Relaxed structures: F-43m ZnS(110) on P4/nmm Bi2OS2(001)

3 cells of ZnS(110) on 4 of Bi2OS2(001), with [001] along [110]; the film is strained by +4.0% and −1.9% in the plane and −1.3% along its normal. The learned potential PET-MAD placed the film on the substrate, for up to three pairs of terminations. DFT then relaxed up to 6 Å on each side of the interface, with the rest of the substrate held and the rest of the film rigid, and the same atoms of each slab alone.

The interface (32 Bi, 16 O, 62 S and 30 Zn atoms), relaxed in r2SCAN+rVV10:
140
Lattice="3.9508 3.9508 0 -7.9017 7.9017 0 0 0 57.6" pbc="T T F"
S 0.004 1.98 6.538
S -3.947 5.93 6.538
S 0.004 5.93 6.538
S -3.947 9.881 6.538
Bi -1.984 3.952 6.881
Bi 1.967 3.952 6.881
Bi -5.934 7.903 6.881
Bi -1.984 7.903 6.881
S -1.975 3.952 9.367
S 1.976 3.952 9.367
S -5.926 7.903 9.367
S -1.975 7.903 9.367
Bi 0 1.975 10.701
Bi -3.951 5.926 10.701
Bi 0 5.926 10.701
Bi -3.951 9.877 10.701
O 0 0 11.956
O -1.975 1.975 11.956
O 1.975 1.975 11.956
O -3.951 3.951 11.956
O 0 3.951 11.956
O -5.926 5.926 11.956
O -1.975 5.926 11.956
O -3.951 7.902 11.956
Bi -1.975 3.951 13.211
Bi 1.975 3.951 13.211
Bi -5.926 7.902 13.211
Bi -1.975 7.902 13.211
S 0 1.975 14.562
S -3.951 5.926 14.562
S 0 5.926 14.562
S -3.951 9.877 14.562
Bi 0 1.975 17.066
Bi -3.951 5.926 17.066
Bi 0 5.926 17.066
Bi -3.951 9.877 17.066
S -1.975 3.951 17.427
S 1.975 3.951 17.427
S -5.926 7.902 17.427
S -1.975 7.902 17.427
S 0 1.975 20.405
S -3.951 5.926 20.405
S 0 5.926 20.405
S -3.951 9.877 20.405
Bi -1.975 3.951 20.766
Bi 1.975 3.951 20.766
Bi -5.926 7.902 20.766
Bi -1.975 7.902 20.766
S -1.975 3.951 23.27
S 1.975 3.951 23.27
S -5.926 7.902 23.27
S -1.975 7.902 23.27
Bi 0 1.975 24.621
Bi -3.951 5.926 24.621
Bi 0 5.926 24.621
Bi -3.951 9.877 24.621
O 0 0 25.876
O -1.975 1.975 25.876
O 1.975 1.975 25.876
O -3.951 3.951 25.876
O 0 3.951 25.876
O -5.926 5.926 25.876
O -1.975 5.926 25.876
O -3.951 7.902 25.876
Bi -1.975 3.951 27.131
Bi 1.975 3.951 27.131
Bi -5.926 7.902 27.131
Bi -1.975 7.902 27.131
S -0.027 5.933 28.397
S 0.028 1.975 28.455
S -3.968 5.955 28.484
S -3.949 9.868 28.528
S 1.978 3.994 30.698
Bi -0.107 1.956 30.93
Bi -0.061 5.915 30.894
S -1.956 7.93 30.908
Bi -4.004 5.856 30.957
Bi -4.018 9.883 31.023
S -2.054 3.919 31.314
S -6.022 7.925 31.686
S 1.887 2.983 34.024
S -0.686 5.714 34.098
S -3.373 8.325 34.066
Zn -5.653 8.606 34.094
Zn -0.208 3.565 34.55
Zn -2.813 6.231 34.588
Zn 2.845 3.904 35.899
S -6.701 7.613 35.922
Zn -2.469 9.272 35.941
S -1.418 2.301 35.994
S -4.08 4.991 36.002
Zn 0.255 6.655 35.977
S 1.874 3 37.844
S -0.762 5.637 37.847
Zn -5.727 8.586 37.821
Zn -0.43 3.32 37.87
Zn -3.073 5.976 37.882
S -3.407 8.278 37.853
S -1.429 2.341 39.722
Zn 2.845 3.981 39.722
S -4.063 4.975 39.722
Zn 0.211 6.615 39.722
S -6.697 7.609 39.722
Zn -2.423 9.249 39.722
S 1.863 3 41.596
Zn -0.448 3.323 41.596
S -0.771 5.633 41.596
Zn -3.082 5.957 41.596
S -3.405 8.267 41.596
Zn -5.715 8.591 41.596
S -1.429 2.341 43.471
Zn 2.845 3.981 43.47
S -4.063 4.975 43.471
Zn 0.211 6.615 43.47
S -6.697 7.609 43.471
Zn -2.423 9.249 43.47
S 1.863 3 45.345
Zn -0.448 3.323 45.345
S -0.771 5.633 45.345
Zn -3.082 5.957 45.345
S -3.405 8.267 45.345
Zn -5.715 8.591 45.345
S -1.414 2.354 47.237
Zn 2.856 3.99 47.189
S -4.048 4.988 47.237
Zn 0.222 6.624 47.189
S -6.682 7.621 47.237
Zn -2.412 9.258 47.189
S 1.867 2.999 49.076
S -0.767 5.633 49.076
S -3.401 8.267 49.076
Zn -0.445 3.322 49.175
Zn -3.079 5.955 49.175
Zn -5.713 8.589 49.175
Zn 3.12 4.253 50.499
Zn 0.487 6.886 50.499
Zn -2.147 9.52 50.499
S -1.37 2.395 51.074
S -4.004 5.029 51.074
S -6.638 7.662 51.074

The strained slab of F-43m ZnS(110) alone (30 S and 30 Zn atoms), relaxed in r2SCAN+rVV10:
60
Lattice="3.9508 3.9508 0 -7.9017 7.9017 0 0 0 30.24" pbc="T T F"
S 1.922 3.067 6.579
S -0.712 5.7 6.58
S -3.345 8.333 6.58
Zn -0.172 3.607 7.155
Zn -2.806 6.24 7.154
Zn -5.439 8.875 7.156
Zn 2.848 3.993 8.477
Zn 0.214 6.627 8.477
Zn -2.42 9.26 8.477
S -1.425 2.353 8.578
S -4.059 4.987 8.578
S -6.693 7.621 8.578
S 1.878 3.025 10.418
S -0.755 5.659 10.418
S -3.389 8.292 10.418
Zn -0.436 3.344 10.462
Zn -3.07 5.978 10.462
Zn -5.703 8.612 10.463
S -1.429 2.354 12.309
Zn 2.845 3.994 12.308
S -4.063 4.987 12.309
Zn 0.211 6.628 12.308
S -6.697 7.621 12.309
Zn -2.423 9.261 12.308
S 1.863 3.012 14.183
Zn -0.448 3.335 14.183
S -0.771 5.646 14.183
Zn -3.082 5.969 14.183
S -3.405 8.28 14.183
Zn -5.715 8.603 14.183
S -1.429 2.354 16.057
Zn 2.845 3.994 16.057
S -4.063 4.987 16.057
Zn 0.211 6.628 16.057
S -6.697 7.621 16.057
Zn -2.423 9.261 16.057
S 1.863 3.012 17.931
Zn -0.448 3.335 17.931
S -0.771 5.646 17.931
Zn -3.082 5.969 17.931
S -3.405 8.28 17.931
Zn -5.715 8.603 17.931
S -1.414 2.366 19.824
Zn 2.856 4.002 19.775
S -4.048 5 19.824
Zn 0.222 6.636 19.775
S -6.682 7.634 19.824
Zn -2.412 9.27 19.775
S 1.867 3.011 21.663
S -0.767 5.645 21.663
S -3.401 8.279 21.663
Zn -0.445 3.334 21.762
Zn -3.079 5.968 21.762
Zn -5.713 8.602 21.762
Zn 3.12 4.265 23.085
Zn 0.487 6.899 23.085
Zn -2.147 9.533 23.085
S -1.37 2.407 23.661
S -4.004 5.041 23.661
S -6.638 7.675 23.661
